Relaxed crystal structures

In2O3 (R-3), relaxed in HSE06:
{"group": "R-3", "cell": {"a": 9.131, "c": 10.866}, "sites": [["In", "18f", 0.0411, 0.2661, 0.209], ["In", "3a", 0, 0, 0], ["In", "3b", 0, 0, 0.5], ["O", "18f", 0.0236, 0.2161, 0.4013], ["O", "18f", 0.0255, 0.1884, 0.8714]]}

In3AlO6 (R3), relaxed in HSE06:
{"group": "R3", "cell": {"a": 5.313, "c": 14.076}, "sites": [["Al", "3a", 0, 0, 0.352], ["In", "3a", 0, 0, 0.1392], ["In", "3a", 0, 0, 0.6452], ["In", "3a", 0, 0, 0.8602], ["O", "9b", 0.2876, 0.0119, 0.2598], ["O", "9b", 0.0389, 0.7066, 0.4184]]}

In2O3 (C2/m), relaxed in HSE06:
{"group": "C2/m", "cell": {"a": 12.14, "b": 3.306, "c": 6.829, "beta": 106.17}, "sites": [["In", "4i", 0.1318, 0, 0.8244], ["In", "4i", 0.351, 0, 0.6723], ["O", "4i", 0.2046, 0, 0.1431], ["O", "4i", 0.4736, 0, 0.2068], ["O", "4i", 0.8388, 0, 0.4658]]}

In3AlO6 (Pnma), relaxed in HSE06:
{"group": "Pbnm", "cell": {"a": 4.98, "b": 10.923, "c": 9.277}, "sites": [["In", "8d", 0.9863, 0.628, 0.4328], ["In", "4c", 0.9801, 0.9129, 0.25], ["Al", "4c", 0.4253, 0.7219, 0.25], ["O", "4c", 0.7747, 0.7197, 0.25], ["O", "4c", 0.274, 0.5752, 0.25], ["O", "8d", 0.25, 0.7908, 0.1036], ["O", "8d", 0.7248, 0.9637, 0.0841]]}
